Relaxed surfaces of LiHf2S4 (Fd-3m)

Miller indices refer to the conventional cell with roughly a = 10.4 Å. A slab's termination, or an adsorbate's site, needn't be the most stable one. Unless it was free, the lattice is the bulk crystal's, which may come from another functional.

A (100) slab (16 Hf, 8 Li and 32 S atoms), relaxed in r2SCAN+rVV10 with the first 26 atoms held:
56
Lattice="7.3911 0 0 0 14.7823 0 0 0 25.4526" pbc="T T F"
Hf 0 0 11.42
S 1.765 1.848 11.361
S 5.626 1.848 11.361
Hf 0 3.696 11.42
Hf 0 7.391 11.42
S 1.765 9.239 11.361
S 5.626 9.239 11.361
Hf 0 11.087 11.42
S 1.765 5.543 11.478
S 5.626 5.543 11.478
S 1.765 12.934 11.478
S 5.626 12.934 11.478
Li 3.696 1.848 12.726
Li 3.696 9.239 12.726
S 0 3.778 13.975
Hf 1.848 5.543 14.033
Hf 5.543 5.543 14.033
S 0 7.309 13.975
S 0 11.169 13.975
Hf 1.848 12.934 14.033
Hf 5.543 12.934 14.033
S 0 14.7 13.975
S 3.696 3.778 14.091
S 3.696 7.309 14.091
S 3.696 11.169 14.091
S 3.696 14.7 14.091
Li 0 12.934 7.789
S 3.696 0.213 8.486
S 3.696 3.569 8.466
S 3.696 7.518 8.466
S 3.696 10.874 8.486
S 0 0.207 8.748
S 0 10.879 8.748
S 0 3.587 8.817
S 0 7.499 8.817
Hf 1.926 1.922 8.971
Hf 5.465 1.922 8.971
Hf 1.926 9.165 8.971
Hf 5.465 9.165 8.971
Li 3.696 12.934 9.844
Li 3.696 5.543 9.867
Li 0 1.89 15.603
Li 0 9.196 15.603
Hf 3.696 0.156 16.478
Hf 3.696 3.69 16.486
Hf 3.696 7.397 16.486
Hf 3.696 10.931 16.478
S 1.966 5.543 16.642
S 5.425 5.543 16.642
S 2.046 12.934 16.695
S 5.345 12.934 16.695
S 2.015 1.871 16.978
S 5.376 1.871 16.978
S 2.015 9.215 16.978
S 5.376 9.215 16.978
Li 0 12.934 17.674

A (111) slab (16 Hf, 8 Li and 32 S atoms), relaxed in r2SCAN+rVV10:
56
Lattice="7.3911 0 0 0 12.8018 0 0 0 27.0697" pbc="T T F"
Hf 5.543 3.11 8.123
Li 1.848 5.497 8.2
Li 5.543 11.506 8.386
S 0.018 4.296 8.995
S 3.678 4.296 8.995
S 5.543 0.933 9.095
S 1.848 1.124 9.084
S 5.543 7.412 9.08
S 1.848 7.553 9.083
S 0.102 10.605 9.063
S 3.593 10.605 9.063
Hf 0.013 8.544 10.396
Hf 3.682 8.544 10.396
Hf 1.848 11.753 10.367
Hf 3.76 2.17 10.513
Hf 7.327 2.17 10.513
Hf 5.543 5.242 10.55
S 1.848 3.137 11.937
S 1.848 9.606 11.871
S 0.106 0.06 11.987
S 3.589 0.06 11.987
S 3.806 6.442 11.975
S 7.281 6.442 11.975
S 5.543 9.425 11.999
S 5.543 3.179 12.053
Li 1.848 5.371 12.67
Li 5.543 11.686 12.784
Hf 1.848 1.125 13.485
Hf 5.543 7.41 13.584
Li 1.848 9.65 14.286
Li 5.543 3.164 14.4
S 1.848 5.356 15.017
S 0.11 2.093 15.095
S 3.585 2.093 15.095
S 5.543 5.398 15.133
S 3.802 8.475 15.082
S 7.285 8.475 15.082
S 1.848 11.912 15.07
S 5.543 11.73 15.198
Hf 1.848 3.293 16.519
Hf 0.064 6.364 16.556
Hf 3.631 6.364 16.556
Hf 5.543 9.583 16.702
Hf 3.709 12.793 16.674
Hf 7.378 12.793 16.674
S 5.543 0.982 17.986
S 1.848 1.122 17.989
S 5.543 7.41 17.986
S 1.848 7.602 17.975
S 3.798 10.731 18.006
S 7.289 10.731 18.006
S 3.714 4.238 18.074
S 7.373 4.238 18.074
Li 1.848 9.831 18.684
Li 5.543 3.038 18.87
Hf 1.848 5.425 18.947
